Relaxed structures: Pmmn Cu3Sn(001) on Pnma Sr2Sn(001)

2 cells of Cu3Sn(001) on 1 of Sr2Sn(001), with [010] along [010]; the film is strained by −2.0% and −2.1% in the plane and +2.6% along its normal. The learned potential PET-MAD placed the film on the substrate, for up to three pairs of terminations. DFT then relaxed up to 6 Å on each side of the interface, with the rest of the substrate held and the rest of the film rigid, and the same atoms of each slab alone.

The interface (36 Cu, 22 Sn and 20 Sr atoms), relaxed in r2SCAN+rVV10:
78
Lattice="5.3505 0 0 0 8.3881 0 0 0 51.84" pbc="T T F"
Sr 4.013 3.938 6.708
Sn 1.337 2.15 7.449
Sr 1.33 7.216 7.422
Sr 4.01 1.193 9.122
Sn 4.008 6.256 9.339
Sr 1.336 4.05 10.194
Sr 1.338 8.209 11.56
Sn 4.013 2.107 12.307
Sr 4.013 5.503 12.642
Sr 1.338 2.885 14.128
Sn 1.338 6.281 14.462
Sr 4.013 0.179 15.209
Sr 4.013 4.373 16.599
Sn 1.338 2.087 17.346
Sr 1.338 7.079 17.681
Sr 4.013 1.309 19.167
Sn 4.013 6.301 19.501
Sr 1.338 4.015 20.248
Sr 1.338 8.209 21.638
Sn 4.013 2.107 22.385
Sr 4.013 5.503 22.72
Sr 1.338 2.885 24.206
Sn 1.338 6.281 24.54
Sr 4.013 0.179 25.287
Sr 4.008 4.256 26.619
Sn 1.381 2.059 27.388
Sr 1.379 7.217 27.74
Sn 4.07 6.17 29.398
Sr 4.203 1.119 29.601
Sr 1.29 4.216 29.934
Sn 2.638 6.795 31.85
Cu 5.339 6.716 32.023
Sn 2.717 2.499 32.175
Cu 0.027 2.546 32.464
Cu 1.27 0.422 32.884
Cu 4.09 0.407 32.936
Cu 4.089 4.663 32.873
Cu 1.325 4.662 32.994
Cu 3.989 6.719 34.288
Cu 1.359 6.749 34.35
Cu 1.401 2.535 34.54
Cu 3.997 2.548 34.54
Cu 2.678 0.422 35.065
Cu 2.714 4.664 35.099
Sn 0.005 0.404 35.398
Sn 0.028 4.681 35.403
Sn 2.712 6.743 36.848
Sn 2.702 2.546 36.919
Cu 0.027 2.545 37.147
Cu 0.035 6.742 37.22
Cu 4.063 0.449 37.848
Cu 1.349 0.45 37.848
Cu 1.349 4.644 37.848
Cu 4.063 4.643 37.848
Cu 1.389 2.546 39.347
Cu 4.026 2.547 39.346
Cu 1.389 6.74 39.347
Cu 4.026 6.741 39.346
Cu 2.707 0.449 40.046
Cu 2.707 4.643 40.046
Sn 0.031 0.45 40.289
Sn 0.031 4.644 40.289
Sn 2.707 2.545 41.749
Sn 2.707 6.739 41.749
Cu 0.032 2.546 42.051
Cu 0.032 6.74 42.051
Cu 1.328 0.448 42.697
Cu 4.083 0.448 42.696
Cu 1.328 4.642 42.697
Cu 4.083 4.642 42.696
Cu 1.398 2.545 44.199
Cu 4.021 2.544 44.198
Cu 1.398 6.739 44.199
Cu 4.021 6.738 44.198
Cu 2.71 0.446 44.787
Cu 2.71 4.64 44.787
Sn 0.033 0.451 45.205
Sn 0.033 4.645 45.205

The slab of Pnma Sr2Sn(001) alone (10 Sn and 20 Sr atoms), relaxed in r2SCAN+rVV10:
30
Lattice="5.3505 0 0 0 8.3881 0 0 0 38.4" pbc="T T F"
Sr 4.013 3.938 7.477
Sn 1.337 2.15 8.218
Sr 1.33 7.216 8.191
Sr 4.01 1.193 9.891
Sn 4.008 6.256 10.108
Sr 1.336 4.05 10.963
Sr 1.338 8.209 12.329
Sn 4.013 2.107 13.076
Sr 4.013 5.503 13.411
Sr 1.338 2.885 14.897
Sn 1.338 6.281 15.231
Sr 4.013 0.179 15.978
Sr 4.013 4.373 17.368
Sn 1.338 2.087 18.115
Sr 1.338 7.079 18.45
Sr 4.013 1.309 19.936
Sn 4.013 6.301 20.27
Sr 1.338 4.015 21.017
Sr 1.338 8.209 22.407
Sn 4.013 2.107 23.154
Sr 4.013 5.503 23.488
Sr 1.338 2.885 24.974
Sn 1.338 6.281 25.309
Sr 4.013 0.179 26.056
Sr 4.011 4.353 27.43
Sn 1.335 2.152 28.286
Sr 1.336 7.19 28.485
Sr 4.01 1.181 30.146
Sn 4.011 6.23 30.198
Sr 1.335 4.463 30.905

The strained slab of Pmmn Cu3Sn(001) alone (36 Cu and 12 Sn atoms), relaxed in r2SCAN+rVV10:
48
Lattice="5.3505 0 0 0 8.3881 0 0 0 26.88" pbc="T T F"
Sn 2.708 2.561 6.731
Sn 2.708 6.755 6.73
Cu 0.033 2.561 7.188
Cu 0.033 6.755 7.187
Cu 1.351 0.464 7.802
Cu 4.065 0.464 7.802
Cu 1.351 4.658 7.802
Cu 4.065 4.658 7.802
Cu 1.419 2.561 9.26
Cu 3.997 2.561 9.26
Cu 1.419 6.755 9.259
Cu 3.997 6.755 9.259
Cu 2.708 0.464 9.941
Cu 2.708 4.658 9.941
Sn 0.033 0.464 10.252
Sn 0.033 4.658 10.252
Sn 2.708 2.561 11.725
Sn 2.708 6.755 11.724
Cu 0.033 2.561 12.018
Cu 0.033 6.755 12.019
Cu 1.351 0.465 12.685
Cu 4.065 0.464 12.685
Cu 1.351 4.659 12.685
Cu 4.065 4.658 12.685
Cu 1.391 2.56 14.184
Cu 4.028 2.562 14.183
Cu 1.391 6.754 14.184
Cu 4.028 6.756 14.183
Cu 2.709 0.464 14.883
Cu 2.709 4.658 14.883
Sn 0.033 0.464 15.125
Sn 0.033 4.658 15.125
Sn 2.708 2.56 16.586
Sn 2.708 6.754 16.586
Cu 0.034 2.56 16.888
Cu 0.034 6.754 16.888
Cu 1.33 0.463 17.534
Cu 4.085 0.462 17.533
Cu 1.33 4.657 17.534
Cu 4.085 4.656 17.533
Cu 1.4 2.559 19.036
Cu 4.022 2.559 19.035
Cu 1.4 6.753 19.036
Cu 4.022 6.753 19.035
Cu 2.712 0.461 19.624
Cu 2.712 4.655 19.624
Sn 0.035 0.465 20.042
Sn 0.035 4.659 20.042
